Relaxed point defects in Nb5N6 (P63/mcm)

Each is one defect in a periodic cell, named by the atoms that it adds and removes. Nearby atoms may have rearranged, and its site needn't be the most stable one. Unless it was free, the lattice is the bulk crystal's, which may come from another functional.

Sn in place of one Nb atom (N48Nb39Sn), relaxed in r2SCAN:
88
Lattice="0 0 10.4047 10.4206 0 0 -5.2103 9.0245 0" pbc="T T T"
Nb 2.65 1.478 0
Nb 7.771 1.478 0
Sn 0 3.008 0
Nb 5.21 3.019 0
Nb 5.21 6.016 0
Nb 0 6.068 0
Nb -2.614 7.515 0
Nb 2.614 7.515 0
N 3.436 0 1.275
N 8.641 -0.001 1.274
N 6.097 1.536 1.275
N 0.92 1.566 1.293
N 8.712 2.933 1.293
N 3.495 2.972 1.274
N 0.789 4.526 1.293
N 6.04 4.513 1.269
N -1.716 6.053 1.274
N 3.493 6.05 1.269
N -4.323 7.486 1.269
N 0.887 7.488 1.275
Nb 4.367 1.466 2.603
Nb 9.577 1.457 2.632
Nb 6.964 3.049 2.613
Nb 1.765 3.053 2.632
Nb -0.921 4.514 2.632
Nb 4.295 4.512 2.602
Nb -3.45 5.975 2.602
Nb 1.764 5.981 2.613
Nb -0.848 7.562 2.603
Nb 4.366 7.561 2.602
Nb -3.518 9.019 2.613
Nb 1.691 9.022 2.603
N 0.892 1.528 3.935
N 6.096 1.542 3.935
N 3.499 2.973 3.938
N 8.692 2.976 3.935
N 0.836 4.521 3.935
N 6.036 4.514 3.931
N -1.719 6.056 3.938
N 3.497 6.052 3.931
N 0.893 7.486 3.935
N 6.098 7.483 3.931
N -1.778 9.021 3.935
N 3.431 9.02 3.938
Nb 2.599 1.508 5.202
Nb 7.822 1.508 5.202
Nb 0 3.008 5.202
Nb 5.21 3.007 5.202
Nb 0 6.009 5.202
Nb 5.21 6.016 5.202
Nb -2.604 7.521 5.202
Nb 2.604 7.521 5.202
N 4.325 1.542 6.469
N 9.528 1.528 6.469
N 1.728 2.976 6.469
N 6.922 2.973 6.467
N -0.836 4.521 6.469
N 4.384 4.514 6.473
N 1.719 6.056 6.467
N 6.924 6.052 6.473
N -0.893 7.486 6.469
N 4.323 7.483 6.473
N -3.431 9.02 6.467
N 1.778 9.021 6.469
Nb 0.844 1.457 7.773
Nb 6.053 1.466 7.801
Nb 3.456 3.049 7.792
Nb 8.656 3.053 7.773
Nb 0.921 4.514 7.773
Nb 6.126 4.512 7.803
Nb -1.764 5.981 7.792
Nb 3.45 5.975 7.803
Nb -4.366 7.561 7.803
Nb 0.848 7.562 7.801
Nb -1.691 9.022 7.801
Nb 3.518 9.019 7.792
N 1.779 -0.001 9.13
N 6.984 0 9.13
N 4.323 1.536 9.13
N 9.501 1.566 9.112
N 1.709 2.933 9.112
N 6.925 2.972 9.13
N -0.789 4.526 9.112
N 4.381 4.513 9.135
N -3.493 6.05 9.135
N 1.716 6.053 9.13
N -0.887 7.488 9.13
N 4.323 7.486 9.135

Sn in place of one N atom (N47Nb40Sn), relaxed in r2SCAN:
88
Lattice="0 0 10.4047 10.4206 0 0 -5.2103 9.0245 0" pbc="T T T"
Nb 7.849 1.513 0.021
Nb 5.236 3.011 0.036
Nb 0.026 6.016 0.036
Nb 2.64 7.514 0.021
N 3.494 0.002 1.263
N 8.679 0.001 1.285
N 0.916 1.54 1.256
N 6.127 1.531 1.281
N -1.685 2.975 1.274
N 3.525 2.962 1.28
N 0.874 4.501 1.257
N 6.084 4.527 1.257
N -1.685 6.066 1.28
N 3.525 6.053 1.275
N -4.294 7.488 1.256
N 0.917 7.496 1.281
Nb 1.739 0.002 2.544
Nb 6.95 0.001 2.61
Nb -0.815 1.478 2.578
Nb 4.401 1.461 2.61
Nb 1.8 3.044 2.589
Nb 7.009 3.046 2.594
Nb -0.872 4.515 2.587
Nb 4.338 4.512 2.587
Nb -3.41 5.983 2.589
Nb 1.799 5.982 2.595
Nb 4.395 7.55 2.578
Nb -0.81 7.567 2.61
N 3.452 0.001 3.915
N 0.89 1.547 3.932
N 6.111 1.538 3.928
N 3.528 2.948 3.931
N -1.682 2.977 3.939
N 0.899 4.523 3.872
N 6.11 4.505 3.872
N -1.682 6.079 3.931
N 3.528 6.051 3.94
N 0.9 7.49 3.928
N 6.1 7.481 3.932
N 8.743 0.002 4.015
Nb 7.73 1.58 5.189
Nb 5.188 3.087 5.196
Nb 0.031 3.223 5.221
Nb 5.242 5.805 5.222
Nb -0.023 5.941 5.196
Nb 2.52 7.448 5.189
Nb 2.668 1.436 5.312
Nb -2.542 7.592 5.313
Sn 0.273 0.002 5.44
N 7.026 0.002 6.482
N 4.356 1.559 6.502
N 9.515 1.561 6.455
N 1.692 2.978 6.511
N 6.937 2.979 6.499
N 1.726 6.049 6.499
N 6.903 6.049 6.511
N -0.854 7.468 6.503
N 4.305 7.467 6.455
N -0.875 4.518 6.556
N 4.336 4.51 6.556
Nb 3.569 0.001 7.765
Nb 6.073 1.464 7.826
Nb 3.458 3.049 7.836
Nb 8.653 3.049 7.846
Nb 0.922 4.528 7.834
Nb 6.133 4.499 7.834
Nb -1.753 5.978 7.836
Nb 3.443 5.978 7.846
Nb 0.862 7.563 7.826
Nb 8.719 0.001 7.869
Nb 0.846 1.53 7.903
Nb 6.056 7.498 7.902
N 1.806 0.002 9.084
N 6.993 0.001 9.16
N 9.51 1.502 9.163
N 4.341 1.555 9.151
N 1.778 3.011 9.177
N 6.941 2.968 9.162
N -0.829 4.518 9.173
N 4.381 4.509 9.173
N -3.432 6.017 9.177
N 1.73 6.06 9.162
N -0.869 7.473 9.151
N 4.299 7.525 9.163
Nb 2.638 1.483 10.388
Nb 0.03 2.999 10.366
Nb 5.24 6.029 10.366
Nb -2.573 7.545 10.387
